Relaxed surfaces of Ba3TeN (Cmcm)

Miller indices refer to the conventional cell with roughly a = 5.4 Å, b = 48.6 Å, c = 5.3 Å. A slab's termination, or an adsorbate's site, needn't be the most stable one. Unless it was free, the lattice is the bulk crystal's, which may come from another functional.

A (010) slab with Ba20N8 beyond the crystal's formula (Ba44N16Te8), relaxed in r2SCAN:
68
Lattice="7.4729 0 0 0.1775 7.4708 0 0 0 59.5159" pbc="T T F"
Ba 6.004 1.923 7.312
Ba 3.18 4.38 7.844
N 5.202 3.245 9.107
Ba 6.857 5.311 9.418
Ba 2.343 0.428 9.502
N 1.942 5.598 9.537
Ba 5.746 2.084 11.438
Ba 2.901 4.511 11.736
N 5.064 3.271 13.693
N 1.929 5.645 13.842
Ba 6.855 5.305 13.912
Ba 2.471 0.451 14.006
Ba 6.078 1.87 15.369
Ba 3.236 4.289 15.412
Ba 0.784 6.555 18.443
Ba 4.547 6.951 18.825
Ba 1.095 2.773 18.98
Ba 4.866 3.235 19.246
N 2.715 4.942 19.511
N 6.493 1.027 19.556
Ba 6.499 0.925 21.949
Ba 2.624 5.006 21.91
Te 2.71 1.174 22.4
Te 6.437 4.769 22.43
Ba 4.566 2.967 25.048
Ba 0.837 2.963 25.121
Ba 0.912 6.692 25.117
Ba 4.65 6.707 25.131
N 6.401 1.105 25.64
N 2.753 4.846 25.643
Te 2.656 1.101 27.673
Te 6.485 4.839 27.673
Ba 6.387 1.114 28.112
Ba 2.757 4.829 28.114
Ba 2.649 1.111 31.404
Ba 6.497 4.832 31.402
Te 6.396 1.104 31.843
Te 2.751 4.842 31.843
N 2.659 1.1 33.876
N 6.48 4.837 33.873
Ba 4.572 2.982 34.384
Ba 0.932 6.705 34.397
Ba 4.674 6.718 34.4
Ba 0.839 2.976 34.468
Te 6.467 1.149 37.087
Te 2.676 4.79 37.116
Ba 2.836 0.996 37.567
Ba 6.319 4.966 37.607
N 2.733 1.004 39.96
N 6.382 4.874 40.005
Ba 0.564 2.684 40.27
Ba 1.116 6.442 40.535
Ba 4.33 3.09 40.692
Ba 4.816 6.843 41.073
Ba 1.899 1.438 44.147
Ba 7.022 4.337 44.104
Ba 3.404 5.011 45.51
Ba 5.92 0.743 45.603
N 5.698 5.676 45.674
N 0.524 2.485 45.823
Ba 6.809 4.677 47.779
Ba 1.694 1.775 48.078
Ba 3.43 5.137 50.013
N 5.745 5.66 49.978
Ba 5.915 0.74 50.098
N 0.547 2.345 50.409
Ba 6.933 4.394 51.671
Ba 1.849 1.512 52.204

A (010) slab with Ba6N2 beyond the crystal's formula (Ba18N6Te4), relaxed in r2SCAN:
28
Lattice="5.221 0 0 0 5.3465 0 0 0 51.9609" pbc="T T F"
Ba 1.305 0 7.88
N 1.305 0 10.249
Ba 1.305 2.673 10.873
Ba 3.916 0 11.097
Ba 1.305 0 14.719
Ba 3.916 2.673 15.08
N 3.916 0 15.677
Ba 3.916 0 18.06
Te 1.305 2.673 18.676
Ba 1.305 0 21.299
Ba 3.916 2.673 21.344
N 3.916 0 21.873
Te 1.305 2.673 23.889
Ba 3.916 0 24.338
Ba 1.305 2.673 27.623
Te 3.916 0 28.072
N 1.305 2.673 30.087
Ba 1.305 0 30.617
Ba 3.916 2.673 30.662
Te 3.916 0 33.284
Ba 1.305 2.673 33.901
N 1.305 2.673 36.284
Ba 1.305 0 36.88
Ba 3.916 2.673 37.242
Ba 1.305 2.673 40.864
Ba 3.916 0 41.088
N 3.916 2.673 41.712
Ba 3.916 2.673 44.081

A (010) slab with Ba20N6 beyond the crystal's formula (Ba44N14Te8), relaxed in r2SCAN:
66
Lattice="5.3465 0 0 0 10.4421 0 0 0 59.5159" pbc="T T F"
Ba 0 3.308 7.291
Ba 0 9.631 7.29
N 0 1.248 8.55
Ba 2.673 1.248 9.383
Ba 2.673 6.472 9.821
Ba 0 3.535 11.758
Ba 0 9.407 11.759
N 0 3.748 14.162
N 0 9.198 14.164
Ba 0 6.473 14.632
Ba 2.673 3.814 14.684
Ba 2.673 9.131 14.686
Ba 0 1.253 15.197
Ba 0 3.907 18.472
Ba 0 9.049 18.471
Ba 2.673 1.246 18.928
Ba 2.673 6.469 18.876
N 0 1.296 19.445
N 0 6.509 19.473
Ba 0 1.301 21.828
Ba 0 6.518 21.858
Te 2.673 3.912 22.453
Te 2.673 9.134 22.452
Ba 2.673 1.302 25.118
Ba 0 3.91 25.078
Ba 2.673 6.524 25.124
Ba 0 9.136 25.077
N 0 1.303 25.651
N 0 6.524 25.65
Te 2.673 3.913 27.667
Te 2.673 9.135 27.668
Ba 0 1.303 28.116
Ba 0 6.525 28.115
Ba 2.673 3.918 31.4
Ba 2.673 9.138 31.401
Te 0 1.308 31.849
Te 0 6.528 31.848
N 2.673 3.918 33.865
N 2.673 9.139 33.866
Ba 2.673 1.311 34.438
Ba 0 3.919 34.398
Ba 2.673 6.527 34.439
Ba 0 9.139 34.392
Te 0 1.309 37.063
Te 0 6.53 37.064
Ba 2.673 3.92 37.688
Ba 2.673 9.145 37.658
N 2.673 9.154 40.043
N 2.673 3.925 40.071
Ba 0 3.975 40.588
Ba 0 9.194 40.64
Ba 2.673 1.314 41.044
Ba 2.673 6.614 41.045
Ba 2.673 3.968 44.319
Ba 0 1.407 44.832
Ba 0 6.532 44.83
Ba 2.673 9.19 44.884
N 2.673 1.473 45.354
N 2.673 6.465 45.352
Ba 2.673 1.686 47.758
Ba 2.673 6.256 47.757
Ba 0 9.191 49.695
Ba 0 3.973 50.133
N 2.673 3.973 50.966
Ba 2.673 1.913 52.225
Ba 2.673 6.032 52.226

A (010) slab with Ba6N2 beyond the crystal's formula (Ba36N12Te10), relaxed in r2SCAN:
58
Lattice="5.221 0 0 0 10.6931 0 0 0 53.0972" pbc="T T F"
Ba 1.305 2.567 8.442
Ba 1.305 8.25 8.443
Te 3.916 0.063 8.87
N 1.305 2.731 10.812
N 1.305 8.088 10.813
Ba 1.305 5.408 11.365
Ba 1.305 0.062 11.477
Ba 3.916 2.7 11.599
Ba 3.916 8.118 11.599
Ba 1.305 2.726 15.267
Ba 1.305 8.083 15.264
Ba 3.916 5.404 15.647
Ba 3.916 0.058 15.719
N 3.916 2.741 16.255
N 3.916 8.064 16.253
Ba 3.916 2.754 18.636
Ba 3.916 8.057 18.634
Te 1.305 0.061 19.217
Te 1.305 5.407 19.257
Ba 3.916 0.051 21.891
Ba 1.305 2.74 21.867
Ba 3.916 5.399 21.917
Ba 1.305 8.098 21.868
N 3.916 2.65 22.437
N 3.916 8.003 22.439
Te 1.305 0.018 24.457
Te 1.305 5.364 24.46
Ba 3.916 2.676 24.903
Ba 3.916 8.038 24.905
Ba 1.305 5.329 28.193
Ba 1.305 10.69 28.194
Te 3.916 2.655 28.64
Te 3.916 8.002 28.637
N 1.305 0.024 30.66
N 1.305 5.363 30.658
Ba 1.305 2.623 31.206
Ba 3.916 5.269 31.229
Ba 1.305 7.967 31.18
Ba 3.916 10.627 31.23
Te 3.916 7.959 33.84
Te 3.916 2.612 33.88
Ba 1.305 5.309 34.463
Ba 1.305 10.612 34.461
N 1.305 5.303 36.844
N 1.305 10.625 36.842
Ba 1.305 2.616 37.378
Ba 1.305 7.962 37.451
Ba 3.916 5.283 37.834
Ba 3.916 10.64 37.83
Ba 1.305 5.248 41.498
Ba 1.305 10.667 41.499
Ba 3.916 2.611 41.62
Ba 3.916 7.959 41.732
N 3.916 5.278 42.284
N 3.916 10.636 42.285
Te 1.305 2.61 44.228
Ba 3.916 0.106 44.655
Ba 3.916 5.116 44.654
